Relaxed structures from a DFT study of interstitial H near the interface of SiO2 on the polar faces of 4H-SiC

They can include metastable forms and reference structures, such as a clean host or a free molecule. Learned potentials proposed many of the starting structures, and made any amorphous part.

A periodic cell (C91H9O63Si120, charge +1), relaxed in r2SCAN:
283
Lattice="11.0972 0 0 -0.4268 11.089 0 -0.8096 0.6209 25.9901" pbc="T T T"
C 4.058 4.623 0.503
C 4.914 1.623 0.643
C 3.169 7.588 0.638
C 7.937 0.975 0.743
C 1.882 2.36 0.749
C 10.002 3.021 0.739
C 0.97 5.282 0.721
C 6.162 6.845 0.695
C 8.294 8.99 0.717
C 10.862 0.077 0.758
C 7.032 3.866 0.75
C 9.187 6.041 0.788
C 0.189 8.264 0.798
C 5.296 9.786 0.774
C 2.318 10.541 0.767
Si 3.616 2.889 1.241
Si 2.751 5.828 1.186
Si 6.575 2.163 1.324
Si 5.734 5.111 1.29
Si 4.872 8.056 1.339
Si 1.898 8.794 1.35
Si 7.02 10.242 1.284
Si 1.468 0.641 1.389
Si 0.608 3.56 1.373
Si 8.731 4.301 1.369
Si -0.225 6.562 1.431
Si 7.859 7.286 1.358
Si 9.996 9.467 1.393
Si 4.03 11.021 1.365
Si 9.644 1.331 1.455
C 2.745 5.819 3.127
C 6.597 2.124 3.206
C 3.614 2.88 3.158
C 0.61 3.587 3.244
C 8.735 4.333 3.238
C 5.728 5.09 3.183
C 7.875 7.293 3.23
C 4.875 8.048 3.214
C 1.904 8.784 3.23
C 7.032 10.285 3.186
C 4.034 11.016 3.236
C 1.466 0.648 3.258
C 9.591 1.364 3.289
C -0.226 6.551 3.279
C 10.002 9.499 3.26
Si 5.306 3.367 3.835
Si 2.334 4.105 3.823
Si 4.445 6.317 3.827
Si 6.588 8.54 3.842
Si 6.167 0.407 3.858
Si 3.182 1.159 3.859
Si 0.204 1.874 3.91
Si 8.296 2.613 3.875
Si 10.441 4.824 3.886
Si 7.436 5.57 3.852
Si 1.493 7.051 3.855
Si 9.581 7.781 3.893
Si 3.604 9.285 3.869
Si 0.62 10.005 3.886
Si 8.726 10.728 3.893
C 6.167 0.401 5.744
C 5.311 3.361 5.73
C 2.336 4.106 5.727
C 7.439 5.577 5.737
C 4.45 6.324 5.724
C 1.489 7.056 5.744
C 6.587 8.547 5.732
C 3.18 1.156 5.754
C 0.192 1.88 5.78
C 8.293 2.614 5.752
C 10.438 4.832 5.759
C 9.581 7.79 5.767
C 3.605 9.287 5.757
C 0.619 10.012 5.772
C 8.72 10.74 5.767
Si 1.476 0.653 6.403
Si 9.573 1.38 6.385
Si 6.583 2.121 6.376
Si 3.609 2.876 6.386
Si 0.633 3.612 6.38
Si 8.724 4.344 6.371
Si 5.727 5.093 6.361
Si 2.757 5.827 6.384
Si -0.22 6.561 6.375
Si 7.862 7.309 6.366
Si 4.88 8.049 6.376
Si 1.904 8.781 6.394
Si 10.007 9.516 6.401
Si 7.012 10.262 6.396
Si 4.034 11.01 6.392
C 8.726 4.346 8.243
C 5.722 5.099 8.24
C -0.218 6.57 8.245
C 7.857 7.32 8.237
C 1.474 0.66 8.287
C 9.571 1.381 8.252
C 6.577 2.116 8.254
C 3.61 2.875 8.28
C 0.638 3.617 8.254
C 2.755 5.83 8.277
C 4.882 8.052 8.265
C 1.902 8.786 8.279
C 10.005 9.524 8.279
C 7.009 10.268 8.282
C 4.031 11.01 8.283
Si 6.988 3.847 8.841
Si 9.157 6.104 8.832
Si 7.868 0.907 8.918
Si 4.879 1.642 8.942
Si 1.905 2.393 8.925
Si 10.033 3.097 8.853
Si 4.029 4.599 8.921
Si 1.048 5.337 8.915
Si 6.159 6.82 8.895
Si 3.184 7.555 8.922
Si 0.192 8.291 8.906
Si 8.29 9.036 8.909
Si 5.304 9.774 8.927
Si 2.328 10.514 8.919
Si -0.67 11.256 8.91
C 10.044 3.09 10.711
C 6.979 3.841 10.69
C 9.155 6.114 10.678
C 7.87 0.915 10.824
C 1.902 2.406 10.826
C 4.032 4.604 10.825
C 1.046 5.34 10.822
C 6.16 6.822 10.789
C 3.187 7.561 10.824
C 0.186 8.29 10.793
C 8.286 9.04 10.802
C 5.303 9.777 10.831
C 2.323 10.52 10.806
C -0.675 11.268 10.797
C 4.875 1.644 10.867
Si 8.725 4.349 11.111
Si 1.465 0.672 11.41
Si 5.765 5.085 11.4
Si -0.265 6.557 11.408
Si 7.875 7.293 11.401
Si 1.891 8.794 11.425
Si 10.004 9.537 11.403
Si 9.578 1.42 11.454
Si 6.6 2.156 11.459
Si 3.596 2.896 11.503
Si 0.597 3.619 11.459
Si 2.76 5.839 11.466
Si 4.895 8.053 11.474
Si 7.011 10.276 11.454
Si 4.018 10.994 11.491
C 8.731 4.338 12.834
C 1.466 0.68 13.262
C 5.809 5.075 13.279
C -0.295 6.535 13.311
C 7.892 7.269 13.299
C 1.871 8.795 13.297
C 10.004 9.556 13.27
C 7.009 10.281 13.345
C 9.571 1.45 13.423
C 6.613 2.172 13.391
C 0.558 3.628 13.406
C 2.779 5.857 13.374
C 4.911 8.05 13.415
C 4.016 10.982 13.419
C 3.578 2.918 13.461
Si 7.629 5.435 13.812
Si 8.348 2.877 13.889
Si 10.188 4.792 13.862
Si 4.554 6.294 13.944
Si 1.412 7.072 13.907
Si 9.585 7.817 13.869
Si 0.607 10.046 13.878
Si 8.721 10.778 13.94
Si 6.163 0.433 14.001
Si 3.152 1.149 13.966
Si 0.206 1.88 13.981
Si 5.342 3.407 13.972
Si 2.243 4.189 14.045
Si 6.651 8.526 13.978
Si 3.55 9.216 14.039
C 8.714 4.4 15.16
H 1.242 7.154 15.352
O 9.518 7.96 15.501
O 0.649 10.225 15.518
O 6.064 0.478 15.626
O 2.929 1.049 15.597
O 0.38 1.678 15.641
O 5.511 3.606 15.606
O 4.823 6.156 15.574
O 6.967 8.573 15.612
O 8.721 10.531 15.575
O 2.002 4.462 15.664
O 3.334 8.951 15.657
Si 8.463 9.022 16.15
Si 1.485 0.572 16.187
H 8.696 4.438 16.246
Si 5.203 4.896 16.539
Si 2.42 5.134 17.086
O 2.463 6.743 17.062
Si 3.011 8.268 17.107
Si 6.208 0.747 17.204
H 10.37 1.701 17.257
O 7.418 1.797 17.433
O 3.892 4.561 17.422
O 6.291 5.232 17.684
O 8.707 8.99 17.723
O 1.535 0.458 17.784
O 4.872 1.403 17.862
O 4.414 8.273 17.898
O 1.887 9.079 17.947
O 6.072 10.399 17.906
O 9.964 1.502 18.111
O 1.524 4.619 18.329
Si 8.571 2.197 18.488
O 8.75 3.819 18.546
O 8.931 6.543 18.736
Si 5.526 9.099 18.71
Si 1.35 10.325 18.832
Si 8.33 8.035 18.964
O 6.716 8.059 19.059
Si 4.569 2.178 19.26
O 3.026 2.646 19.329
Si 5.898 4.995 19.281
O 5.541 3.432 19.483
Si 8.71 5.129 19.504
O -0.037 10.056 19.616
Si 1.948 3.781 19.657
H 4.831 5.878 19.738
O 8.121 1.607 19.944
O 2.45 10.67 19.954
O 4.882 9.605 20.098
O 0.595 3.097 20.212
O 7.237 5.236 20.168
O 8.942 8.677 20.31
O 4.878 1.145 20.467
O 9.832 4.958 20.654
Si 3.892 10.735 20.686
Si 10.028 9.757 20.814
O 2.5 4.769 20.861
Si -0.421 3.737 21.293
Si 8.781 1.33 21.379
O 9.233 11.064 21.374
O 1.1 6.824 21.726
O 9.702 2.579 21.795
Si 1.723 5.382 22.146
O -0.264 9.094 22.062
O 3.842 10.534 22.276
O 7.592 1.315 22.527
O 0.487 4.365 22.5
Si 0.193 7.714 22.728
H 3.944 9.66 22.658
O 9.977 6.846 23.176
O 2.585 5.655 23.494
Si 6.728 1.152 23.85
O 5.226 1.623 23.894
O 8.914 4.471 24.036
O 1.108 7.963 24.052
O 3.997 3.709 24.193
O 3.928 8.158 24.25
O 9.844 1.994 24.335
O 5.109 5.972 24.328
O 6.635 8.302 24.26
O 8.745 10.346 24.341
O 0.036 11.167 24.326
O 2.611 1.55 24.353
Si 9.622 5.923 24.437
O 2.432 10.083 24.422
O 6.258 10.754 24.412
Si 3.671 5.205 24.604
Si 4.013 2.231 24.764
Si 5.321 7.505 24.823
Si 2.428 8.521 24.793
Si 7.355 9.65 24.867
Si 1.522 11.286 24.921
Si 9.695 11.57 24.901
Si 8.94 3.161 24.984
O 7.462 2.091 25.14
O -0.085 5.681 25.274
O 8.528 6.747 25.322
H 1.005 2.986 25.643
H 6.249 4.501 25.645
H -0.638 8.843 25.693
H 4.447 10.416 25.672

A periodic cell (C91H9O63Si120, charge -1), relaxed in r2SCAN:
283
Lattice="11.0972 0 0 -0.4268 11.089 0 -0.8096 0.6209 25.9901" pbc="T T T"
C 4.957 1.655 0.647
C 4.151 4.613 0.735
C 1.017 5.285 0.746
C 6.223 6.856 0.746
C 3.215 7.57 0.663
C 8.311 9.047 0.705
C 10.901 0.11 0.771
C 8.001 1.034 0.755
C 1.95 2.377 0.792
C 10.061 3.042 0.809
C 7.087 3.889 0.819
C 9.229 6.063 0.835
C 0.223 8.281 0.819
C 5.339 9.805 0.797
C 2.366 10.527 0.758
Si 2.806 5.836 1.236
Si 6.63 2.173 1.348
Si 3.681 2.893 1.317
Si 4.906 8.066 1.33
Si 1.957 8.782 1.335
Si 7.061 10.317 1.285
Si 4.069 11.036 1.345
Si 1.52 0.641 1.372
Si 0.655 3.567 1.397
Si 8.789 4.313 1.412
Si 5.815 5.134 1.387
Si -0.175 6.578 1.443
Si 7.903 7.33 1.364
Si 10.026 9.497 1.374
Si 9.677 1.354 1.506
C 6.628 2.143 3.248
C 3.656 2.878 3.228
C 2.777 5.83 3.188
C 4.914 8.061 3.235
C 1.941 8.791 3.245
C 7.065 10.305 3.21
C 4.069 11.03 3.244
C 1.509 0.656 3.267
C 9.638 1.379 3.345
C 0.659 3.598 3.283
C 8.777 4.35 3.288
C 5.787 5.111 3.269
C -0.185 6.564 3.306
C 7.92 7.319 3.256
C 10.035 9.516 3.267
Si 6.623 8.563 3.846
Si 6.2 0.421 3.867
Si 3.219 1.161 3.877
Si 0.249 1.882 3.926
Si 8.333 2.624 3.898
Si 5.35 3.379 3.874
Si 2.375 4.114 3.856
Si 10.485 4.836 3.905
Si 7.488 5.596 3.887
Si 4.483 6.337 3.852
Si 1.53 7.066 3.873
Si 9.62 7.801 3.897
Si 3.641 9.297 3.865
Si 0.657 10.015 3.879
Si 8.759 10.741 3.904
C 6.195 0.411 5.768
C 3.21 1.159 5.783
C 0.229 1.888 5.807
C 8.324 2.625 5.785
C 5.344 3.373 5.774
C 2.37 4.115 5.766
C 10.473 4.843 5.789
C 7.479 5.594 5.777
C 4.482 6.338 5.758
C 1.518 7.069 5.772
C 9.614 7.803 5.786
C 6.618 8.559 5.753
C 3.635 9.297 5.772
C 0.647 10.023 5.784
C 8.75 10.748 5.791
Si 1.506 0.658 6.412
Si 9.605 1.388 6.393
Si 6.614 2.129 6.392
Si 3.64 2.881 6.402
Si 0.665 3.619 6.395
Si 8.757 4.355 6.388
Si 5.76 5.107 6.377
Si 2.788 5.838 6.398
Si -0.191 6.574 6.385
Si 7.894 7.326 6.379
Si 4.911 8.063 6.382
Si 1.932 8.794 6.397
Si 10.037 9.527 6.407
Si 7.04 10.272 6.404
Si 4.063 11.016 6.401
C 1.496 0.665 8.305
C 9.595 1.386 8.271
C 6.602 2.122 8.278
C 3.634 2.879 8.302
C 0.66 3.622 8.274
C 8.749 4.353 8.268
C 5.748 5.109 8.263
C 2.778 5.839 8.297
C -0.197 6.579 8.263
C 7.881 7.331 8.258
C 4.907 8.063 8.281
C 1.924 8.796 8.291
C 10.029 9.532 8.297
C 7.033 10.277 8.302
C 4.055 11.015 8.302
Si 9.178 6.111 8.843
Si 7.892 0.914 8.929
Si 1.927 2.395 8.931
Si 10.053 3.102 8.861
Si 7.009 3.854 8.854
Si 4.053 4.604 8.926
Si 1.067 5.344 8.918
Si 6.181 6.83 8.904
Si 3.206 7.567 8.922
Si 0.215 8.299 8.913
Si 8.314 9.044 8.918
Si 5.327 9.781 8.935
Si 2.349 10.52 8.926
Si -0.647 11.262 8.919
Si 4.903 1.645 8.951
C 10.054 3.091 10.721
C 6.991 3.846 10.708
C 9.169 6.117 10.694
C 7.886 0.921 10.844
C 1.917 2.405 10.835
C 4.05 4.606 10.831
C 1.057 5.342 10.825
C 6.174 6.829 10.806
C 3.202 7.574 10.825
C 0.202 8.294 10.807
C 8.304 9.044 10.816
C 5.319 9.782 10.843
C 2.336 10.523 10.816
C -0.66 11.272 10.814
C 4.893 1.643 10.881
Si 8.738 4.352 11.12
Si 1.48 0.673 11.419
Si 0.606 3.617 11.449
Si 5.778 5.091 11.409
Si 2.774 5.849 11.439
Si -0.251 6.56 11.41
Si 7.889 7.298 11.409
Si 1.905 8.8 11.431
Si 10.02 9.541 11.414
Si 9.594 1.423 11.466
Si 6.613 2.161 11.471
Si 3.613 2.894 11.497
Si 4.906 8.061 11.479
Si 7.027 10.279 11.458
Si 4.028 10.993 11.496
C 8.737 4.337 12.845
C 1.476 0.674 13.275
C 5.815 5.082 13.295
C 2.788 5.866 13.324
C -0.287 6.533 13.316
C 7.901 7.27 13.308
C 1.877 8.796 13.307
C 10.015 9.557 13.285
C 7.017 10.28 13.347
C 9.584 1.451 13.444
C 6.618 2.176 13.413
C 3.587 2.912 13.45
C 0.562 3.618 13.386
C 4.912 8.056 13.426
C 4.014 10.976 13.422
Si 7.638 5.436 13.824
Si 8.357 2.877 13.904
Si 10.201 4.788 13.861
Si 4.542 6.299 13.931
Si 1.426 7.066 13.892
Si 9.594 7.816 13.876
Si 0.615 10.045 13.9
Si 8.726 10.778 13.947
Si 6.161 0.425 13.988
Si 3.157 1.145 13.975
Si 0.226 1.876 13.994
Si 5.339 3.415 13.982
Si 2.255 4.193 13.962
Si 6.654 8.526 13.978
Si 3.546 9.21 14.066
C 8.73 4.403 15.169
H 1.279 7.136 15.337
O 2.004 4.518 15.541
O 9.522 7.956 15.509
O 0.657 10.219 15.546
O 6.027 0.418 15.603
O 2.939 1.031 15.607
O 5.452 3.634 15.619
O 4.719 6.166 15.568
O 6.963 8.568 15.612
O 8.721 10.524 15.579
O 0.418 1.672 15.656
O 3.292 8.921 15.686
Si 8.458 9.016 16.149
Si 1.509 0.555 16.237
H 8.717 4.445 16.255
Si 5.089 4.915 16.545
Si 2.29 5.123 17.003
H 10.318 1.783 17.05
O 2.338 6.738 17.128
Si 6.126 0.77 17.165
Si 2.981 8.241 17.15
O 7.356 1.798 17.336
O 3.759 4.577 17.407
O 4.787 1.52 17.699
O 6.162 5.296 17.684
O 8.672 8.984 17.72
O 1.174 11.511 17.838
O 9.925 1.542 17.9
O 4.413 8.202 17.886
O 5.931 10.438 17.921
O 1.225 4.375 17.954
O 1.968 9.102 18.075
Si 8.535 2.179 18.373
O 8.641 3.805 18.477
O 8.823 6.51 18.695
Si 5.458 9.103 18.717
Si 8.28 8.018 18.953
Si 1.39 10.332 18.967
Si 4.4 2.253 19.099
O 6.671 8.097 19.064
O 2.823 2.592 19.178
Si 5.767 5.066 19.282
O 5.298 3.534 19.429
Si 1.626 3.659 19.36
Si 8.602 5.093 19.464
O -0.04 10.052 19.651
O 8.116 1.508 19.782
H 4.757 6.001 19.764
O 0.342 2.946 20.035
O 7.134 5.205 20.14
O 4.791 9.599 20.094
O 4.832 1.203 20.234
O 2.42 10.66 20.197
O 2.075 4.899 20.292
O 8.927 8.632 20.277
O 9.725 4.892 20.596
Si 3.964 10.829 20.731
Si 9.989 9.717 20.826
Si -0.571 3.62 21.216
Si 8.608 1.225 21.294
O 9.164 11.024 21.316
O 9.48 2.522 21.745
Si 1.661 5.296 21.816
O 1.092 6.812 21.816
O -0.358 9.016 22.055
O 7.282 1.044 22.215
O 0.472 4.248 22.296
O 4.423 10.874 22.284
H 2.894 5.106 22.531
Si 0.125 7.672 22.807
Si 5.993 0.603 23.126
O 9.932 6.726 23.169
O 5.246 1.858 23.836
O 8.858 4.44 24.119
O 0.885 8.105 24.134
O 2.705 1.433 24.341
O 9.854 2.05 24.337
O 3.625 3.858 24.297
O 6.759 8.298 24.299
O 4.132 8.353 24.336
O 8.702 10.45 24.326
O 6.138 10.753 24.308
O 0.051 11.194 24.348
O 5.146 5.965 24.438
O 2.566 6.463 24.42
O 2.408 9.904 24.387
Si 9.609 5.863 24.487
Si 3.985 2.336 24.742
Si 2.476 8.213 24.715
Si 7.308 9.755 24.833
Si 3.646 5.374 24.876
Si 5.408 7.535 24.852
Si 1.582 11.154 24.884
Si 9.702 11.632 24.892
Si 8.858 3.111 25.069
O 7.516 2.117 25.346
O -0.081 5.648 25.308
O 8.562 6.738 25.373
H 1.091 3.016 25.684
H 6.292 4.544 25.715
H -0.584 8.845 25.714
H 4.471 10.402 25.695

A periodic cell (C91H9O63Si120, charge -1), relaxed in r2SCAN:
283
Lattice="11.0972 0 0 -0.4268 11.089 0 -0.8096 0.6209 25.9901" pbc="T T T"
C 4.082 4.656 0.537
C 4.971 1.633 0.677
C 0.99 5.291 0.718
C 6.203 6.877 0.664
C 3.141 7.611 0.718
C 8.325 9.056 0.706
C 10.916 0.116 0.767
C 8.003 1.028 0.752
C 1.938 2.382 0.758
C 10.046 3.044 0.792
C 7.069 3.892 0.775
C 9.211 6.056 0.845
C 5.34 9.813 0.781
C 2.38 10.535 0.758
C 0.202 8.3 0.852
Si 3.68 2.925 1.226
Si 2.78 5.829 1.215
Si 6.631 2.18 1.345
Si 5.759 5.14 1.256
Si 7.883 7.334 1.335
Si 4.895 8.074 1.295
Si 7.067 10.318 1.274
Si 1.526 0.658 1.364
Si 0.642 3.57 1.374
Si 8.763 4.31 1.401
Si -0.198 6.582 1.436
Si 1.916 8.822 1.394
Si 10.018 9.515 1.394
Si 4.08 11.043 1.365
Si 9.677 1.358 1.499
C 6.627 2.151 3.241
C 3.648 2.897 3.175
C 5.759 5.117 3.188
C 2.763 5.834 3.165
C 7.903 7.323 3.232
C 4.9 8.067 3.206
C 7.058 10.309 3.2
C 1.506 0.666 3.259
C 9.633 1.383 3.338
C 0.647 3.605 3.264
C 8.761 4.349 3.276
C -0.196 6.567 3.298
C 1.923 8.81 3.273
C 10.025 9.529 3.278
C 4.065 11.031 3.252
Si 5.338 3.392 3.834
Si 2.367 4.117 3.832
Si 7.46 5.595 3.846
Si 4.473 6.337 3.817
Si 6.611 8.567 3.828
Si 6.197 0.429 3.86
Si 3.217 1.18 3.856
Si 0.242 1.891 3.915
Si 8.325 2.629 3.893
Si 10.47 4.839 3.891
Si 1.517 7.069 3.867
Si 9.605 7.805 3.885
Si 3.635 9.303 3.867
Si 0.642 10.033 3.893
Si 8.747 10.75 3.903
C 5.333 3.382 5.747
C 2.36 4.12 5.748
C 7.461 5.596 5.748
C 4.472 6.342 5.733
C 6.606 8.564 5.738
C 6.188 0.417 5.76
C 3.204 1.17 5.767
C 0.221 1.895 5.798
C 8.317 2.629 5.778
C 10.462 4.847 5.777
C 1.508 7.073 5.765
C 9.602 7.807 5.775
C 3.628 9.301 5.769
C 0.637 10.033 5.79
C 8.739 10.755 5.788
Si 1.5 0.67 6.406
Si 9.597 1.394 6.387
Si 6.603 2.138 6.377
Si 3.633 2.891 6.386
Si 0.657 3.626 6.384
Si 8.744 4.361 6.371
Si 5.748 5.111 6.358
Si 2.78 5.842 6.383
Si -0.202 6.577 6.375
Si 7.88 7.327 6.361
Si 4.902 8.064 6.371
Si 1.924 8.799 6.392
Si 10.025 9.532 6.402
Si 7.03 10.276 6.395
Si 4.055 11.025 6.39
C 5.738 5.113 8.249
C 7.872 7.334 8.244
C 1.489 0.672 8.3
C 9.587 1.392 8.264
C 6.592 2.128 8.266
C 3.626 2.886 8.292
C 0.653 3.628 8.266
C 8.739 4.359 8.255
C 2.77 5.843 8.287
C -0.205 6.583 8.255
C 4.897 8.064 8.272
C 1.916 8.799 8.287
C 10.02 9.536 8.291
C 7.024 10.28 8.293
C 4.045 11.021 8.293
Si 7 3.859 8.842
Si 9.169 6.115 8.833
Si 7.882 0.919 8.918
Si 4.893 1.652 8.942
Si 1.92 2.403 8.926
Si 10.046 3.108 8.854
Si 4.044 4.61 8.919
Si 1.06 5.348 8.912
Si 6.173 6.832 8.893
Si 3.197 7.568 8.918
Si 0.206 8.302 8.906
Si 8.304 9.047 8.908
Si 5.317 9.784 8.925
Si 2.34 10.525 8.919
Si -0.655 11.268 8.912
C 10.049 3.097 10.717
C 6.984 3.85 10.698
C 9.161 6.121 10.685
C 7.879 0.924 10.834
C 1.909 2.411 10.834
C 4.04 4.611 10.83
C 1.051 5.346 10.823
C 6.167 6.831 10.795
C 3.193 7.572 10.825
C 0.194 8.297 10.8
C 8.296 9.047 10.807
C 5.31 9.785 10.833
C 2.327 10.526 10.809
C -0.667 11.276 10.807
C 4.882 1.65 10.875
Si 8.731 4.356 11.112
Si 1.472 0.677 11.414
Si 5.771 5.094 11.4
Si -0.259 6.564 11.405
Si 7.881 7.301 11.398
Si 1.896 8.802 11.425
Si 10.012 9.545 11.405
Si 7.018 10.282 11.448
Si 9.586 1.428 11.458
Si 6.605 2.165 11.461
Si 3.602 2.901 11.501
Si 0.601 3.623 11.454
Si 2.764 5.848 11.451
Si 4.899 8.062 11.469
Si 4.019 10.998 11.484
C 8.73 4.34 12.838
C 1.469 0.678 13.272
C 5.808 5.083 13.286
C -0.294 6.536 13.31
C 7.893 7.273 13.298
C 1.869 8.799 13.301
C 10.008 9.561 13.277
C 7.01 10.283 13.338
C 9.577 1.455 13.439
C 6.611 2.177 13.403
C 0.556 3.625 13.4
C 2.776 5.863 13.351
C 4.908 8.056 13.415
C 4.007 10.979 13.405
C 3.576 2.919 13.463
Si 7.63 5.44 13.814
Si 8.349 2.88 13.896
Si 10.19 4.793 13.859
Si 4.54 6.3 13.929
Si 1.414 7.074 13.898
Si 9.587 7.819 13.864
Si 0.609 10.048 13.896
Si 8.719 10.781 13.938
Si 6.152 0.426 13.976
Si 3.153 1.147 13.971
Si 0.219 1.877 13.994
Si 5.336 3.415 13.976
Si 2.238 4.197 14.017
Si 6.649 8.529 13.969
Si 3.544 9.216 14.046
C 8.718 4.409 15.163
H 1.257 7.149 15.344
O 9.519 7.958 15.497
O 0.654 10.219 15.543
O 5.994 0.414 15.589
O 2.942 1.026 15.604
O 5.472 3.629 15.611
O 1.964 4.495 15.618
O 4.743 6.165 15.564
O 6.963 8.57 15.604
O 8.716 10.528 15.571
O 0.422 1.671 15.657
O 3.304 8.935 15.664
Si 8.458 9.019 16.138
Si 1.513 0.552 16.235
H 8.7 4.452 16.248
Si 5.122 4.914 16.536
H 10.346 1.789 17.044
Si 6.138 0.754 17.149
Si 2.328 5.128 17.067
O 2.384 6.745 17.108
Si 3.023 8.243 17.125
O 7.372 1.785 17.278
O 3.804 4.565 17.407
O 4.807 1.478 17.742
O 6.194 5.295 17.673
O 8.691 8.979 17.707
O 4.467 8.186 17.832
O 1.19 11.509 17.837
O 9.945 1.544 17.889
O 5.985 10.42 17.887
O 2.026 9.107 18.061
O 1.357 4.516 18.197
Si 8.535 2.154 18.338
O 8.622 3.776 18.469
O 8.847 6.483 18.642
Si 5.499 9.086 18.676
Si 8.309 7.989 18.924
O 6.703 8.079 19.049
Si 1.425 10.322 18.953
Si 4.453 2.231 19.142
O 2.888 2.612 19.251
Si 5.793 5.051 19.27
O 5.385 3.499 19.418
Si 8.61 5.08 19.434
Si 1.731 3.695 19.561
O 0.003 9.998 19.63
O 8.101 1.43 19.718
H 4.751 5.954 19.744
O 4.804 9.578 20.036
O 0.397 2.958 20.113
O 7.154 5.232 20.126
O 2.443 10.654 20.19
O 4.87 1.182 20.288
O 8.973 8.574 20.254
O 9.732 4.876 20.562
O 2.208 4.754 20.693
Si 3.991 10.789 20.719
Si 10.021 9.674 20.794
Si 8.605 1.155 21.227
Si -0.621 3.595 21.226
O 9.204 10.989 21.257
O 9.414 2.483 21.683
O 1.07 6.736 21.986
O -0.339 8.982 22.043
O 7.297 0.908 22.145
Si 1.572 5.193 22.135
O 4.451 10.74 22.273
O 0.287 4.205 22.414
Si 0.025 7.633 22.839
Si 5.619 11.553 23.093
O 9.829 6.696 23.154
O 2.591 4.969 23.309
O 5.336 1.675 23.854
O 8.831 4.396 24.095
O 5.189 6.102 24.213
H 4.66 8.674 24.232
O 9.876 2.039 24.322
O 0.636 8.095 24.262
O 6.994 8.232 24.305
O 8.813 10.424 24.33
O 6.23 10.639 24.267
O 0.137 11.235 24.339
O 2.827 1.445 24.352
O 2.995 7.057 24.373
O 2.449 9.851 24.384
O 4.263 3.856 24.468
Si 3.641 5.434 24.516
Si 9.584 5.806 24.477
Si 5.512 7.605 24.746
Si 4.163 2.312 24.772
Si 7.43 9.712 24.829
Si 2.145 8.295 24.859
Si 1.661 11.193 24.889
Si 9.768 11.637 24.891
Si 8.855 3.081 25.056
O 7.533 2.075 25.341
O -0.069 5.619 25.266
O 8.581 6.67 25.399
H 1.055 3.015 25.651
H 6.276 4.504 25.668
H -0.615 8.886 25.749
H 4.496 10.445 25.678
